Relaxed structures from a DFT study of the midpoint of the slip by 1/3[1-100] on (0001) in a random hcp Ru0.667Rh0.333 alloy

They can include metastable forms and reference structures, such as a clean host or a free molecule. Learned potentials proposed many of the starting structures, and made any amorphous part.

The alloy (Rh24Ru48), relaxed in r2SCAN with the slip held at 50% of its length:
72
Lattice="8.117 -4.6863 0 0 9.3727 0 -0.6764 -0.3905 12.9442" pbc="T T T"
Ru 4.752 -1.949 1.218
Rh 3.362 0.402 1.239
Rh 6.074 0.411 1.225
Ru 2.03 2.717 1.244
Ru 4.749 2.752 1.242
Ru 7.426 2.784 1.24
Rh 0.689 5.033 1.22
Rh 2.022 7.416 1.238
Ru 7.455 -2 1.255
Ru 0.65 0.409 1.272
Ru 3.398 5.065 1.251
Ru 6.08 5.069 1.252
Ru 3.369 3.509 3.344
Rh 4.716 5.863 3.349
Ru 0.688 8.206 3.342
Ru 7.447 -3.516 3.363
Ru 3.377 -1.173 3.361
Rh 6.093 -1.168 3.361
Ru 2.031 1.174 3.373
Ru 4.719 1.17 3.382
Rh 7.455 1.182 3.365
Ru 0.684 3.502 3.36
Rh 6.086 3.516 3.351
Ru 2.03 5.849 3.359
Ru 4.74 -1.936 5.516
Ru 7.444 -1.944 5.498
Ru 0.682 0.414 5.484
Ru 3.379 0.387 5.484
Ru 6.09 0.387 5.497
Ru 2.027 2.721 5.485
Ru 4.719 2.723 5.5
Rh 7.439 2.731 5.51
Ru 0.675 5.062 5.479
Rh 3.374 5.056 5.507
Rh 6.094 5.094 5.524
Rh 2.034 7.419 5.49
Ru 3.382 -1.18 7.633
Ru 6.077 -1.188 7.618
Ru 2.028 1.166 7.615
Rh 4.727 1.176 7.621
Rh 7.449 1.173 7.64
Rh 0.68 3.509 7.63
Ru 3.396 3.513 7.642
Ru 4.728 5.858 7.647
Ru 7.439 -3.508 7.659
Ru 6.075 3.534 7.67
Ru 2.05 5.852 7.679
Rh 0.68 8.216 7.659
Rh 4.723 -1.968 9.772
Ru 7.445 -1.951 9.785
Ru 0.673 0.388 9.787
Rh 3.378 0.386 9.78
Rh 6.102 0.398 9.782
Rh 2.029 2.738 9.782
Ru 4.744 2.745 9.796
Ru 7.447 2.739 9.8
Ru 0.678 5.082 9.777
Ru 3.389 5.063 9.763
Ru 6.089 5.082 9.766
Ru 2.018 7.422 9.786
Ru 7.465 -3.517 11.872
Ru 3.356 -1.154 11.92
Rh 6.101 -1.197 11.926
Ru 2.029 1.167 11.891
Ru 4.705 1.198 11.897
Rh 7.432 1.194 11.925
Ru 0.69 3.507 11.884
Ru 3.372 3.485 11.896
Ru 6.095 3.529 11.898
Rh 4.752 5.823 11.913
Rh 2.041 5.853 11.891
Ru 0.668 8.24 11.877

The alloy (Rh24Ru48), relaxed in r2SCAN with the slip held at 50% of its length:
72
Lattice="8.117 -4.6863 0 0 9.3727 0 0 -0.7811 12.9455" pbc="T T T"
Ru 5.409 3.143 1.049
Ru 6.782 -3.913 1.077
Rh 2.702 -1.56 1.093
Ru 5.39 -1.601 1.105
Ru 1.328 0.793 1.065
Rh 4.045 0.805 1.09
Rh 6.742 0.793 1.124
Ru 0.028 3.096 1.08
Ru 2.693 3.107 1.068
Ru 4.077 5.447 1.09
Rh 1.372 5.469 1.104
Ru 0.004 7.844 1.079
Rh 6.744 3.121 3.337
Rh 5.396 5.464 3.344
Rh 6.765 -1.554 3.369
Ru 4.061 -1.545 3.373
Ru 0.037 0.797 3.377
Ru 2.698 0.781 3.404
Ru 5.376 0.777 3.41
Ru 1.365 3.111 3.388
Ru 4.044 3.106 3.379
Rh 0.027 5.461 3.378
Ru 2.699 5.455 3.36
Ru 1.366 7.825 3.373
Ru 5.41 -2.334 5.503
Ru 1.348 0.012 5.474
Ru 4.058 -0.005 5.485
Ru 6.763 0.001 5.494
Ru 2.704 2.335 5.49
Ru 5.405 2.335 5.483
Ru 0.008 2.352 5.495
Ru 1.348 4.666 5.483
Rh 4.062 4.672 5.497
Rh 6.768 4.706 5.515
Rh 0.001 7.033 5.493
Rh 2.704 7.028 5.486
Ru 8.114 -3.898 7.647
Ru 4.059 -1.569 7.616
Ru 6.753 -1.579 7.611
Ru 2.702 0.778 7.6
Rh 5.4 0.785 7.611
Rh 1.355 3.116 7.623
Ru 4.071 3.118 7.635
Rh 0.01 5.473 7.633
Ru 5.412 5.464 7.64
Ru 6.751 3.141 7.655
Ru 2.725 5.464 7.654
Rh 1.361 7.827 7.657
Ru 4.061 4.672 9.742
Rh 5.409 -2.357 9.755
Ru 1.338 0.001 9.786
Rh 4.042 -0.002 9.777
Rh 6.784 0.007 9.769
Ru 0 2.334 9.777
Rh 2.708 2.349 9.789
Ru 5.421 2.361 9.792
Ru 1.363 4.691 9.771
Ru 6.771 4.683 9.774
Ru 0.001 7.046 9.786
Ru 2.7 7.028 9.775
Rh 6.761 -1.56 11.938
Ru 4.063 -1.546 11.916
Ru 0.005 0.779 11.913
Ru 2.698 0.774 11.918
Ru 5.403 0.788 11.91
Rh 8.114 0.797 11.915
Ru 1.349 3.113 11.92
Ru 4.052 3.114 11.926
Ru 6.775 3.134 11.907
Rh 2.715 5.459 11.888
Rh 5.413 5.452 11.918
Ru 1.358 7.823 11.906

The alloy (Rh24Ru48), relaxed in r2SCAN with the slip held at 50% of its length:
72
Lattice="8.117 -4.6863 0 0 9.3727 0 0.6764 -0.3905 12.9417" pbc="T T T"
Ru 6.773 -3.897 1.094
Ru 5.408 -1.575 1.106
Ru 8.118 -1.572 1.114
Ru 1.34 0.787 1.11
Rh 4.058 0.788 1.089
Rh 6.757 0.792 1.109
Ru 2.699 3.114 1.091
Ru 5.422 3.133 1.087
Ru 8.112 3.148 1.091
Rh 1.356 5.446 1.117
Ru 4.063 5.46 1.119
Rh 2.699 7.798 1.097
Ru 8.157 -3.115 3.221
Ru 1.37 -0.771 3.209
Ru 4.037 -0.752 3.221
Rh 6.747 -0.786 3.234
Ru 2.716 1.556 3.194
Ru 5.374 1.579 3.236
Rh 8.131 1.583 3.239
Ru 1.379 3.866 3.225
Ru 4.045 3.89 3.172
Rh 6.752 3.903 3.23
Ru 2.708 6.22 3.235
Rh 5.395 6.254 3.224
Rh 7.451 -4.284 5.509
Rh 3.391 -1.947 5.483
Ru 6.113 -1.926 5.538
Ru 2.04 0.447 5.501
Ru 4.737 0.371 5.507
Ru 7.434 0.37 5.528
Ru 0.667 2.739 5.52
Ru 3.37 2.726 5.504
Ru 6.076 2.715 5.511
Rh 4.731 5.05 5.502
Ru 2.008 5.068 5.487
Rh 0.678 7.414 5.49
Rh 2.032 -1.154 7.638
Ru 4.739 -1.179 7.619
Ru 7.435 -1.187 7.617
Ru 0.676 1.176 7.631
Ru 3.381 1.167 7.592
Rh 6.077 1.177 7.616
Rh 2.032 3.512 7.629
Ru 4.743 3.513 7.609
Ru 7.433 3.528 7.65
Ru 3.397 5.849 7.643
Rh 0.684 5.865 7.624
Ru 6.085 5.854 7.627
Ru 7.446 -4.298 9.749
Ru 4.74 5.064 9.735
Rh 6.079 -1.972 9.75
Ru 2.014 0.39 9.775
Rh 4.719 0.385 9.765
Rh 7.458 0.399 9.77
Ru 0.679 2.721 9.767
Rh 3.391 2.736 9.773
Ru 6.097 2.761 9.778
Ru 2.039 5.082 9.763
Ru 0.682 7.443 9.77
Ru 3.372 7.414 9.762
Ru 2.033 -1.152 11.901
Ru 4.723 -1.16 11.903
Rh 7.442 -1.172 11.919
Ru 0.684 1.167 11.908
Ru 3.37 1.167 11.915
Ru 6.07 1.19 11.887
Ru 2.032 3.494 11.903
Ru 4.737 3.499 11.921
Ru 7.45 3.527 11.917
Rh 6.092 5.838 11.917
Rh 0.678 5.879 11.894
Rh 3.394 5.851 11.88

The alloy (Rh24Ru48), relaxed in r2SCAN with the slip held at 50% of its length:
72
Lattice="8.117 -4.6863 0 0 9.3727 0 -0.6764 0.3905 12.9426" pbc="T T T"
Ru 6.77 -3.903 1.08
Ru 5.403 -1.582 1.081
Ru 1.34 0.79 1.1
Rh 4.051 0.792 1.103
Rh 6.753 0.794 1.096
Ru 0.012 3.107 1.09
Ru 2.701 3.115 1.104
Ru 5.414 3.14 1.078
Rh 1.359 5.445 1.099
Ru 4.066 5.452 1.112
Ru -0.002 7.843 1.085
Rh 2.704 7.803 1.104
Ru 1.363 -0.772 3.219
Ru 4.051 -0.779 3.244
Rh 6.763 -0.781 3.227
Ru 0.011 1.559 3.233
Ru 1.366 3.901 3.236
Ru 4.051 3.893 3.229
Rh 6.753 3.914 3.216
Ru 2.699 6.236 3.243
Rh 0.015 6.25 3.244
Rh 5.399 6.254 3.217
Ru 2.704 1.561 3.25
Ru 5.401 1.564 3.251
Ru 1.37 0.822 5.331
Ru 4.061 0.782 5.328
Ru 0.009 3.12 5.323
Ru 2.691 3.118 5.338
Ru 5.394 3.087 5.335
Ru 1.332 5.45 5.348
Rh 6.775 -3.88 5.383
Rh 2.711 -1.551 5.357
Ru 5.425 -1.523 5.359
Ru 6.756 0.765 5.365
Rh 4.049 5.432 5.38
Rh 0.006 7.806 5.358
Rh 0.671 -0.364 7.631
Ru 3.384 -0.406 7.645
Ru 6.075 -0.421 7.615
Ru 2.033 1.919 7.625
Rh 4.717 1.983 7.616
Rh 7.441 1.96 7.617
Rh 0.693 4.278 7.637
Ru 4.74 6.634 7.635
Ru 7.426 -2.719 7.673
Ru 3.402 4.317 7.661
Ru 6.07 4.313 7.675
Ru 2.059 6.628 7.653
Rh 4.733 -1.182 9.744
Ru 3.383 5.849 9.736
Ru 0.682 5.87 9.742
Ru 6.091 -3.517 9.755
Ru 7.437 -1.171 9.759
Ru 0.672 1.18 9.754
Rh 3.372 1.16 9.763
Rh 6.105 1.177 9.755
Rh 2.041 3.509 9.771
Ru 4.742 3.533 9.775
Ru 7.441 3.52 9.769
Ru 2.016 8.196 9.759
Ru 7.452 -2.738 11.888
Ru 0.68 -0.37 11.881
Ru 3.367 -0.375 11.901
Rh 6.092 -0.389 11.92
Ru 2.019 1.95 11.918
Ru 4.716 1.968 11.889
Rh 7.443 1.972 11.898
Ru 0.684 4.276 11.886
Ru 3.379 4.278 11.911
Ru 6.099 4.304 11.895
Rh 2.038 6.633 11.869
Rh 4.738 6.62 11.895

The alloy (Rh24Ru48), relaxed in r2SCAN with the slip held at 50% of its length:
72
Lattice="8.117 -4.6863 0 0 9.3727 0 0 0.7811 12.9414" pbc="T T T"
Ru 5.411 -1.577 1.08
Ru 1.342 0.793 1.079
Rh 4.049 0.796 1.093
Rh 6.75 0.79 1.093
Ru 0.004 3.109 1.084
Ru 2.699 3.11 1.078
Ru 5.41 3.134 1.067
Ru 8.116 3.151 1.074
Rh 1.359 5.444 1.096
Ru 4.069 5.449 1.102
Ru 6.772 5.473 1.073
Rh 2.707 7.809 1.098
Ru 4.049 -0.773 3.239
Rh 6.766 -0.78 3.227
Ru 0.024 1.567 3.217
Ru 1.366 3.891 3.239
Ru 4.052 3.884 3.215
Rh 6.756 3.903 3.2
Ru 2.702 6.24 3.223
Rh 0.017 6.254 3.233
Rh 5.396 6.252 3.215
Ru 1.359 8.607 3.218
Ru 2.702 1.563 3.251
Ru 5.387 1.565 3.261
Ru 5.414 -1.552 5.372
Ru 1.354 0.799 5.36
Ru 4.051 0.778 5.369
Ru 6.767 0.779 5.365
Ru 0 3.133 5.359
Ru 2.712 3.113 5.354
Ru 5.409 3.116 5.382
Rh 8.109 3.129 5.376
Rh 4.055 5.449 5.37
Ru 1.351 5.453 5.358
Rh 6.771 5.48 5.373
Rh 2.704 7.811 5.358
Ru 6.743 -0.803 7.449
Ru 4.084 -0.797 7.476
Rh 5.399 1.545 7.476
Ru 0.004 1.581 7.474
Ru 2.695 1.567 7.457
Rh 1.352 3.88 7.479
Ru 4.07 3.905 7.481
Ru 6.735 3.949 7.516
Rh 0.022 6.237 7.491
Ru 2.727 6.254 7.513
Ru 5.404 6.253 7.484
Rh 1.359 8.606 7.51
Rh 5.401 -0.801 9.735
Ru 6.785 -3.142 9.761
Ru 2.699 -0.785 9.794
Ru 1.323 1.541 9.771
Rh 4.032 1.574 9.765
Rh 6.776 1.595 9.761
Ru 0.008 3.899 9.775
Rh 2.701 3.918 9.781
Ru 5.427 3.92 9.799
Ru 4.062 6.229 9.753
Ru 1.378 6.256 9.759
Ru 0.006 8.608 9.79
Rh 5.415 -2.362 11.896
Ru 1.361 0.02 11.892
Ru 4.057 0.019 11.883
Rh 6.762 -0.002 11.894
Ru 0.007 2.341 11.875
Ru 2.696 2.336 11.9
Ru 5.395 2.353 11.878
Ru 1.349 4.676 11.884
Ru 4.055 4.672 11.906
Ru 6.773 4.694 11.894
Rh 0.004 7.045 11.887
Rh 2.714 7.021 11.875

The alloy (Rh24Ru48), relaxed in r2SCAN with the slip held at 50% of its length:
72
Lattice="8.117 -4.6863 0 0 9.3727 0 0.6764 0.3905 12.9447" pbc="T T T"
Ru 5.411 -1.573 1.066
Ru 8.118 -1.569 1.077
Ru 1.351 0.791 1.081
Rh 4.053 0.788 1.088
Rh 6.752 0.792 1.081
Ru 2.703 3.119 1.086
Ru 5.418 3.132 1.057
Ru 8.116 3.143 1.061
Rh 1.349 5.45 1.08
Ru 4.065 5.456 1.094
Ru 6.769 5.468 1.064
Rh 2.701 7.797 1.085
Ru 8.135 -3.12 3.207
Ru 4.05 -0.775 3.233
Rh 6.765 -0.784 3.219
Ru 2.704 1.559 3.222
Rh 8.132 1.565 3.223
Ru 1.362 3.889 3.23
Ru 4.051 3.894 3.194
Rh 6.759 3.909 3.193
Ru 2.703 6.237 3.219
Rh 5.398 6.254 3.202
Ru 1.363 8.607 3.206
Ru 5.389 1.563 3.251
Ru 5.398 3.114 5.348
Ru 1.352 5.45 5.348
Rh 2.714 7.81 5.345
Ru 8.116 -1.555 5.357
Ru 5.417 -1.545 5.384
Ru 1.355 0.812 5.352
Ru 4.055 0.781 5.353
Ru 6.761 0.777 5.362
Ru 2.705 3.111 5.354
Rh 8.111 3.12 5.356
Rh 4.057 5.444 5.371
Rh 6.773 5.482 5.377
Ru 8.114 -3.111 7.503
Ru 4.065 -0.784 7.498
Ru 6.754 -0.793 7.485
Ru 2.709 1.561 7.474
Rh 5.407 1.567 7.491
Rh 8.125 1.564 7.495
Rh 1.354 3.903 7.494
Ru 4.064 3.898 7.504
Ru 6.753 3.916 7.521
Ru 2.722 6.241 7.519
Ru 5.406 6.242 7.503
Rh 1.357 8.603 7.497
Rh 5.398 -1.577 9.628
Ru 8.122 -1.575 9.617
Ru 1.321 0.772 9.605
Rh 4.041 0.774 9.628
Rh 6.79 0.784 9.649
Rh 2.697 3.107 9.635
Ru 5.428 3.176 9.634
Ru 8.131 3.158 9.608
Ru 1.379 5.473 9.62
Ru 4.065 5.455 9.6
Ru 6.769 5.466 9.58
Ru 2.692 7.799 9.592
Rh 6.1 -2.746 11.904
Ru 4.729 -0.38 11.925
Rh 7.45 -0.398 11.902
Ru 2.031 -0.349 11.913
Ru 0.707 1.932 11.918
Ru 3.385 1.977 11.937
Ru 6.031 1.974 11.896
Ru 2.045 4.258 11.91
Ru 4.735 4.279 11.925
Ru 7.449 4.294 11.902
Rh 3.385 6.626 11.863
Rh 0.659 6.661 11.864

The alloy (Rh24Ru48), relaxed in r2SCAN with the slip held at 50% of its length:
72
Lattice="8.1174 -4.6866 0 0 9.3732 0 -0.6765 -0.3906 12.9386" pbc="T T T"
Rh 4.723 -1.955 1.233
Rh 7.456 -1.947 1.24
Ru 0.704 0.397 1.244
Rh 4.713 2.707 1.216
Ru 7.48 2.705 1.218
Ru 2.023 2.767 1.242
Rh 6.089 5.065 1.222
Ru 2.026 7.424 1.249
Ru 3.368 0.388 1.254
Ru 6.081 0.398 1.275
Ru 0.689 5.09 1.252
Ru 3.359 5.086 1.265
Rh 2.023 1.176 3.347
Ru 7.445 1.174 3.333
Ru 0.659 8.194 3.349
Ru 7.432 -3.511 3.365
Rh 3.381 -1.179 3.363
Ru 6.102 -1.176 3.371
Ru 4.744 1.161 3.362
Ru 0.671 3.525 3.359
Rh 3.388 3.524 3.38
Rh 6.099 3.509 3.373
Ru 2.024 5.865 3.362
Ru 4.747 5.862 3.356
Rh 4.748 -1.965 5.498
Ru 7.447 -1.957 5.484
Rh 0.658 0.389 5.49
Rh 3.39 0.404 5.507
Ru 6.095 0.398 5.489
Ru 2.033 2.747 5.505
Ru 4.743 2.734 5.518
Ru 7.425 2.73 5.499
Rh 0.675 5.084 5.482
Ru 3.393 5.081 5.507
Ru 6.087 5.06 5.51
Ru 2.015 7.413 5.493
Ru 6.095 -1.174 7.634
Rh 2.027 1.175 7.646
Ru 4.745 1.176 7.634
Ru 7.426 1.174 7.615
Rh 0.661 3.524 7.631
Ru 3.396 3.534 7.61
Ru 2.039 5.861 7.628
Ru 4.741 5.853 7.636
Ru 7.419 -3.516 7.657
Rh 3.397 -1.186 7.661
Ru 6.076 3.517 7.651
Rh 0.663 8.188 7.655
Ru 4.732 2.738 9.749
Ru 4.744 -1.958 9.778
Ru 7.441 -1.969 9.78
Ru 0.672 0.38 9.796
Ru 3.38 0.379 9.776
Rh 6.078 0.379 9.754
Rh 2.04 2.728 9.798
Ru 7.431 2.738 9.782
Rh 0.673 5.086 9.769
Rh 3.39 5.091 9.781
Ru 6.09 5.079 9.774
Ru 2.025 7.434 9.799
Ru 6.092 3.529 11.848
Ru 7.423 -3.542 11.878
Rh 3.378 -1.178 11.903
Rh 6.122 -1.183 11.905
Rh 2.018 1.171 11.934
Rh 4.765 1.207 11.9
Ru 7.447 1.182 11.893
Ru 0.691 3.527 11.904
Ru 3.397 3.542 11.896
Ru 4.746 5.831 11.886
Ru 1.998 5.858 11.915
Ru 0.633 8.176 11.884

The alloy (Rh24Ru48), relaxed in r2SCAN with the slip held at 50% of its length:
72
Lattice="8.1174 -4.6866 0 0 9.3732 0 0 -0.7811 12.9392" pbc="T T T"
Rh 6.779 -3.917 1.098
Ru 2.674 -1.559 1.072
Rh 5.408 -1.546 1.105
Ru 1.348 0.766 1.091
Ru 4.045 0.776 1.113
Ru 6.786 0.789 1.1
Rh 0.034 3.137 1.097
Ru 2.702 3.129 1.074
Rh 5.398 3.122 1.08
Ru 1.357 5.484 1.067
Ru 4.03 5.455 1.098
Ru 0.031 7.801 1.057
Rh 2.7 0.783 3.339
Ru 8.1 -3.898 3.383
Rh 4.048 -1.583 3.362
Ru 6.8 -1.58 3.399
Ru 5.437 0.781 3.363
Ru 8.105 0.773 3.365
Ru 1.333 3.15 3.39
Rh 4.049 3.132 3.382
Rh 6.784 3.116 3.373
Ru 2.703 5.479 3.389
Ru 5.426 5.495 3.373
Ru 1.349 7.789 3.379
Rh 5.419 -2.351 5.495
Rh 1.341 -0.004 5.481
Rh 4.065 0.015 5.496
Ru 6.764 0.001 5.486
Ru 0.012 2.336 5.484
Ru 5.416 2.344 5.508
Ru 8.105 2.337 5.488
Ru 2.704 2.354 5.484
Rh 1.354 4.695 5.492
Ru 4.074 4.688 5.487
Ru 6.758 4.671 5.499
Ru 2.698 7.031 5.491
Ru 8.092 -3.907 7.637
Ru 6.776 -1.562 7.628
Rh 2.702 0.787 7.65
Ru 5.422 0.792 7.624
Ru 8.103 0.786 7.609
Rh 1.342 3.135 7.63
Ru 4.073 3.14 7.603
Ru 6.751 3.125 7.625
Ru 2.715 5.463 7.613
Ru 5.422 5.456 7.625
Rh 1.333 7.797 7.646
Rh 4.07 -1.573 7.65
Rh 6.755 -0.005 9.739
Ru 5.421 -2.356 9.762
Ru 8.112 -2.364 9.77
Ru 1.339 -0.012 9.78
Ru 4.059 -0.013 9.757
Rh 2.717 2.338 9.785
Ru 5.416 2.351 9.755
Ru 8.106 2.355 9.791
Rh 1.344 4.708 9.778
Rh 4.075 4.7 9.767
Ru 6.77 4.677 9.78
Ru 2.7 7.041 9.788
Ru 8.113 -3.919 11.892
Rh 4.056 -1.579 11.899
Rh 6.779 -1.567 11.902
Rh 2.694 0.785 11.92
Rh 5.413 0.787 11.9
Ru 8.116 0.785 11.929
Ru 1.371 3.138 11.909
Ru 4.055 3.149 11.932
Ru 6.764 3.13 11.886
Ru 5.421 5.448 11.91
Ru 2.709 5.471 11.927
Ru 1.339 7.808 11.913

The alloy (Rh24Ru48), relaxed in r2SCAN with the slip held at 50% of its length:
72
Lattice="8.1174 -4.6866 0 0 9.3732 0 0.6765 -0.3906 12.9404" pbc="T T T"
Ru 2.695 -1.554 1.105
Rh 5.409 -1.552 1.103
Rh 8.141 -1.566 1.1
Ru 1.352 0.766 1.106
Ru 4.052 0.79 1.119
Ru 6.763 0.785 1.125
Ru 2.708 3.127 1.091
Rh 5.408 3.12 1.097
Ru 8.121 3.119 1.092
Ru 1.357 5.469 1.086
Ru 4.051 5.478 1.104
Rh 6.772 5.456 1.092
Ru 8.11 -3.117 3.249
Rh 4.065 -0.795 3.228
Ru 6.809 -0.768 3.211
Ru 5.427 1.535 3.223
Rh 2.687 1.572 3.22
Ru 8.137 1.56 3.194
Ru 1.336 3.925 3.198
Rh 4.049 3.92 3.244
Rh 6.774 3.912 3.25
Ru 5.41 6.24 3.213
Ru 2.687 6.262 3.202
Ru 1.342 8.563 3.196
Rh 6.091 -1.955 5.492
Rh 2.026 0.375 5.482
Rh 4.751 0.42 5.486
Ru 7.441 0.412 5.502
Ru 0.669 2.724 5.497
Ru 6.09 2.745 5.534
Ru 3.4 2.751 5.524
Rh 2.038 5.076 5.48
Ru 4.76 5.081 5.527
Ru 7.439 5.07 5.529
Ru 0.645 7.404 5.509
Ru 3.358 7.386 5.506
Ru 6.097 -3.521 7.623
Rh 4.739 -1.181 7.645
Ru 7.451 -1.168 7.611
Ru 0.665 1.171 7.628
Rh 3.376 1.178 7.637
Ru 6.095 1.171 7.615
Rh 2.017 3.522 7.619
Ru 4.739 3.523 7.612
Ru 7.434 3.517 7.635
Ru 0.669 5.862 7.609
Ru 3.392 5.86 7.608
Rh 2.012 8.19 7.625
Ru 6.096 -1.96 9.749
Rh 7.435 0.385 9.736
Ru 6.091 2.74 9.742
Ru 7.447 -4.298 9.756
Ru 3.376 -1.942 9.782
Ru 2.02 0.378 9.775
Ru 4.73 0.376 9.751
Ru 0.67 2.715 9.762
Rh 3.394 2.724 9.784
Rh 2.023 5.095 9.764
Rh 4.746 5.09 9.762
Ru 0.667 7.431 9.766
Rh 4.728 -1.187 11.896
Rh 7.46 -1.177 11.886
Ru 0.673 1.15 11.884
Rh 3.367 1.175 11.922
Rh 6.093 1.184 11.891
Ru 2.045 3.532 11.903
Ru 4.735 3.542 11.917
Ru 7.443 3.522 11.874
Ru 6.095 5.84 11.9
Ru 0.685 5.863 11.94
Ru 3.379 5.862 11.929
Ru 2.01 8.189 11.899

The alloy (Rh24Ru48), relaxed in r2SCAN with the slip held at 50% of its length:
72
Lattice="8.1174 -4.6866 0 0 9.3732 0 -0.6765 0.3906 12.9386" pbc="T T T"
Rh 6.773 -3.911 1.083
Rh 5.402 -1.552 1.106
Ru 1.353 0.763 1.107
Ru 4.049 0.78 1.108
Ru 6.774 0.788 1.115
Rh 0.025 3.125 1.103
Ru 2.703 3.133 1.076
Rh 5.408 3.12 1.081
Ru 1.356 5.473 1.104
Ru 4.047 5.477 1.089
Ru 0.015 7.802 1.086
Ru 2.689 7.814 1.092
Ru 5.423 -3.122 3.236
Rh 4.059 -0.785 3.229
Rh 2.696 1.575 3.209
Ru 5.42 1.556 3.236
Ru 1.35 3.907 3.235
Rh 4.055 3.91 3.238
Rh 6.774 3.901 3.249
Ru 0.004 6.244 3.217
Ru 2.703 6.266 3.226
Ru 1.349 8.577 3.233
Ru 6.78 -0.786 3.251
Ru -0.013 1.567 3.256
Rh 1.354 0.766 5.345
Ru 6.763 0.791 5.325
Ru 0.011 3.129 5.342
Rh 1.357 5.464 5.332
Ru 4.071 5.476 5.329
Ru 6.761 5.462 5.344
Ru -0.018 7.792 5.346
Rh 5.418 -1.571 5.381
Rh 4.075 0.806 5.374
Ru 5.405 3.128 5.368
Ru 2.716 3.158 5.366
Ru 2.678 7.777 5.357
Ru 7.41 -2.744 7.647
Rh 3.392 -0.405 7.634
Ru 6.101 -0.397 7.648
Rh 2.029 1.972 7.614
Ru 4.763 1.951 7.645
Ru 7.432 1.955 7.625
Rh 0.651 4.303 7.628
Ru 3.415 4.312 7.603
Ru 4.741 6.623 7.647
Ru 2.041 6.652 7.626
Rh 0.633 8.974 7.636
Ru 6.076 4.3 7.676
Ru 2.02 -1.161 9.745
Ru 4.741 -1.177 9.748
Ru 3.371 1.164 9.738
Rh 6.085 1.163 9.739
Ru 4.729 3.519 9.743
Ru 6.094 -3.518 9.757
Ru 7.441 -1.185 9.751
Ru 0.677 1.168 9.767
Rh 2.044 3.503 9.762
Ru 7.435 3.515 9.765
Rh 0.672 5.874 9.769
Rh 3.384 5.867 9.753
Ru 7.438 -2.752 11.865
Rh 3.371 -0.406 11.878
Rh 6.108 -0.401 11.89
Rh 2.014 1.958 11.908
Rh 4.737 1.959 11.891
Ru 7.452 1.958 11.923
Ru 0.69 4.318 11.895
Ru 3.382 4.321 11.909
Ru 6.094 4.303 11.861
Ru 2.024 6.646 11.925
Ru 4.744 6.618 11.879
Ru 0.656 8.973 11.889

The alloy (Rh24Ru48), relaxed in r2SCAN with the slip held at 50% of its length:
72
Lattice="8.1174 -4.6866 0 0 9.3732 0 0 0.7811 12.9413" pbc="T T T"
Rh 5.406 -1.555 1.096
Ru 1.356 0.764 1.09
Ru 4.051 0.782 1.101
Ru 6.773 0.789 1.113
Rh 0.03 3.127 1.095
Ru 2.702 3.139 1.054
Rh 5.398 3.126 1.082
Ru 1.36 5.473 1.083
Ru 4.046 5.472 1.077
Rh 6.771 5.459 1.074
Ru 0.012 7.799 1.063
Ru 2.689 7.808 1.078
Ru 8.108 -3.118 3.239
Rh 4.056 -0.787 3.214
Ru 6.785 -0.784 3.237
Rh 2.695 1.572 3.198
Ru 5.428 1.554 3.226
Ru 1.348 3.916 3.234
Rh 4.053 3.917 3.242
Rh 6.779 3.903 3.243
Ru 0.006 6.244 3.213
Ru 5.419 6.246 3.233
Ru 2.699 6.258 3.214
Ru 1.341 8.574 3.224
Rh 1.354 5.48 5.349
Rh 5.415 -1.564 5.356
Rh 1.346 0.783 5.357
Rh 4.057 0.794 5.374
Ru 6.768 0.777 5.357
Ru 0.005 3.121 5.36
Ru 2.71 3.129 5.366
Ru 5.416 3.126 5.386
Ru 8.102 3.113 5.37
Ru 4.063 5.466 5.365
Ru 6.769 5.455 5.375
Ru 2.704 7.809 5.36
Ru 4.086 3.931 7.449
Ru 2.734 6.242 7.449
Ru 8.077 -3.116 7.495
Rh 4.068 -0.801 7.52
Ru 6.778 -0.791 7.481
Rh 2.703 1.584 7.528
Ru 5.438 1.58 7.48
Ru 8.074 1.552 7.46
Rh 1.332 3.928 7.488
Ru 6.749 3.91 7.466
Ru 5.421 6.229 7.462
Rh 1.341 8.562 7.5
Ru 4.069 1.533 9.746
Rh 6.762 1.573 9.745
Rh 2.714 3.888 9.745
Rh 1.348 6.279 9.744
Ru 6.775 -3.138 9.788
Ru 2.691 -0.75 9.796
Ru 5.428 -0.783 9.779
Ru 8.108 -0.809 9.766
Ru 1.317 1.538 9.784
Ru 5.415 3.894 9.767
Ru 8.115 3.929 9.808
Rh 4.07 6.268 9.76
Ru 5.422 -2.358 11.884
Ru 1.336 -0.003 11.898
Rh 4.058 -0.016 11.885
Rh 6.786 -0.007 11.881
Ru 0.002 2.334 11.866
Rh 2.695 2.345 11.898
Rh 5.41 2.349 11.891
Ru 1.363 4.712 11.878
Ru 4.057 4.703 11.882
Ru 6.756 4.689 11.866
Ru 0.012 7.027 11.918
Ru 2.699 7.032 11.899
